Relaxed structures: Mg2TiO4

In Mg2TiO4, one Ti atom in 4 was replaced by Sc, Fe or Mo. All runs used one cell of 28 atoms, in which the atoms and the lattice relaxed.

Sc substituting for Ti in Mg2TiO4 (P4122), 1 in 4, spin-polarized, relaxed in r2SCAN (VASP):
28
Lattice="5.9872 0 0.0146 0 6.0008 0 0.0202 0 8.4861" pbc="T T T"
Mg 0 1.505 0
Sc 2.994 1.496 0.007
O 4.515 0.086 0.071
O 4.499 2.948 0.192
Mg 1.489 4.484 1.079
O 3.152 1.57 2.091
O 5.869 1.577 2.126
Mg 4.531 5.989 2.133
Ti 4.583 2.977 2.176
O 5.847 4.421 2.206
O 3.096 4.433 2.281
Mg 1.533 1.51 3.211
O 4.446 3.116 4.129
Mg 0.01 4.516 4.243
O 4.429 5.842 4.224
Ti 3.004 4.589 4.25
O 1.579 5.842 4.276
O 1.561 3.116 4.371
Mg 4.474 1.51 5.29
O 2.911 4.433 6.219
Ti 1.424 2.977 6.324
O 0.16 4.421 6.295
O 0.138 1.577 6.374
O 2.856 1.57 6.409
Mg 1.476 5.989 6.368
Mg 4.518 4.484 7.421
O 1.508 2.948 8.309
O 1.492 0.086 8.43

Sc substituting for Ti in Mg2TiO4 (P4122), 1 in 4, spin-polarized, relaxed in PBEsol (VASP):
28
Lattice="5.9989 0 0.0197 0 6.0001 0 0.0276 0 8.4723" pbc="T T T"
Mg 0 1.495 0
Sc 2.999 1.493 0.01
O 4.508 0.1 0.069
O 4.505 2.95 0.202
Mg 1.495 4.491 1.074
O 3.16 1.579 2.09
O 5.875 1.58 2.138
Mg 4.53 5.987 2.128
Ti 4.593 2.977 2.17
O 5.854 4.417 2.203
O 3.102 4.426 2.283
Mg 1.538 1.509 3.208
O 4.45 3.115 4.122
Mg 0.014 4.509 4.236
Ti 3.013 4.579 4.246
O 4.435 5.832 4.225
O 1.592 5.832 4.267
O 1.576 3.115 4.37
Mg 4.489 1.509 5.284
O 2.925 4.426 6.209
Ti 1.434 2.977 6.322
O 0.173 4.417 6.289
O 0.152 1.58 6.354
O 2.867 1.579 6.402
Mg 1.496 5.987 6.364
Mg 4.532 4.491 7.418
O 1.521 2.95 8.29
O 1.518 0.1 8.423

Fe substituting for Ti in Mg2TiO4 (P4122), 1 in 4, spin-polarized, relaxed in r2SCAN (VASP):
28
Lattice="5.9406 0 -0.0133 0 5.9487 0 -0.0186 0 8.3573" pbc="T T T"
O 4.33 0.185 0.006
Mg 0 1.461 0
Fe 2.97 1.473 -0.007
O 4.345 2.844 0.097
Mg 1.516 4.468 1.034
O 3.052 1.545 1.911
Mg 4.431 0.002 2.043
O 5.772 1.55 2.044
Ti 4.512 2.955 2.079
O 5.771 4.386 2.054
O 3.061 4.396 2.224
Mg 1.482 1.493 3.104
O 4.389 3.062 4.033
O 4.379 5.801 4.142
Mg -0.009 4.476 4.179
Ti 2.961 4.549 4.172
O 1.543 5.801 4.202
O 1.533 3.062 4.311
Mg 4.44 1.493 5.24
O 2.861 4.396 6.12
Mg 1.491 0.002 6.301
O 0.15 1.55 6.3
Ti 1.41 2.955 6.265
O 0.151 4.386 6.29
O 2.87 1.545 6.433
Mg 4.406 4.468 7.31
O 1.577 2.844 8.247
O 1.592 0.185 8.338

Fe substituting for Ti in Mg2TiO4 (P4122), 1 in 4, spin-polarized, relaxed in PBEsol (VASP):
28
Lattice="5.9514 0 -0.0116 0 5.957 0 -0.0164 0 8.3387" pbc="T T T"
O 4.34 0.195 -0.004
Mg 0 1.47 0
Fe 2.976 1.479 -0.006
O 4.354 2.85 0.101
Mg 1.52 4.475 1.029
O 3.05 1.554 1.892
Mg 4.43 0.003 2.037
O 5.774 4.388 2.043
O 5.77 1.557 2.054
Ti 4.52 2.964 2.069
O 3.068 4.395 2.221
Mg 1.483 1.493 3.098
O 4.388 3.063 4.021
O 4.383 5.799 4.139
Mg -0.008 4.473 4.169
Ti 2.968 4.547 4.164
O 1.552 5.799 4.188
O 1.547 3.063 4.306
Mg 4.452 1.493 5.229
O 2.867 4.395 6.106
Mg 1.505 0.003 6.29
O 0.165 1.557 6.273
Ti 1.415 2.964 6.258
O 0.161 4.388 6.284
O 2.885 1.554 6.435
Mg 4.415 4.475 7.298
O 1.581 2.85 8.226
O 1.595 0.195 8.331

Mo substituting for Ti in Mg2TiO4 (P4122), 1 in 4, spin-polarized, relaxed in r2SCAN (VASP):
28
Lattice="5.9911 0 0.0051 0 5.9748 0 0.0072 0 8.4679" pbc="T T T"
O 4.45 0.136 0.049
Mg 0 1.49 0
Mo 2.996 1.477 0.003
O 4.448 2.922 0.14
Mg 1.494 4.486 1.091
O 3.141 1.537 2.087
O 5.858 1.566 2.086
Mg 4.52 5.961 2.125
Ti 4.571 2.964 2.169
O 5.836 4.4 2.172
O 3.096 4.41 2.27
Mg 1.513 1.502 3.188
O 4.447 3.092 4.105
Mg 0.004 4.494 4.234
Ti 2.999 4.579 4.237
O 4.429 5.815 4.216
O 1.57 5.815 4.257
O 1.552 3.092 4.368
Mg 4.485 1.502 5.285
O 2.902 4.41 6.203
Ti 1.427 2.964 6.304
O 0.162 4.4 6.301
Mg 1.478 5.961 6.348
O 2.857 1.537 6.386
O 0.14 1.566 6.387
Mg 4.504 4.486 7.382
O 1.55 2.922 8.333
O 1.548 0.136 8.424

Mo substituting for Ti in Mg2TiO4 (P4122), 1 in 4, spin-polarized, relaxed in PBEsol (VASP):
28
Lattice="5.9925 0 -0.0126 0 5.9795 0 -0.0179 0 8.4455" pbc="T T T"
O 4.433 0.159 0.026
Mg 0 1.502 0
Mo 2.996 1.513 -0.006
O 4.445 2.939 0.104
Mg 1.475 4.51 1.095
O 3.103 1.534 2.053
O 5.827 1.565 2.065
Ti 4.54 2.961 2.133
O 5.811 4.396 2.142
Mg 4.496 5.959 2.106
O 3.08 4.401 2.254
Mg 1.487 1.5 3.179
O 4.427 3.086 4.074
Mg -0.009 4.479 4.223
Ti 2.987 4.565 4.216
O 1.564 5.807 4.235
O 4.411 5.807 4.198
O 1.548 3.086 4.359
Mg 4.488 1.5 5.254
O 2.894 4.401 6.179
Ti 1.434 2.961 6.3
O 0.163 4.396 6.29
Mg 1.479 5.959 6.327
O 2.872 1.534 6.38
O 0.148 1.565 6.368
Mg 4.499 4.51 7.338
O 1.53 2.939 8.329
O 1.542 0.159 8.407
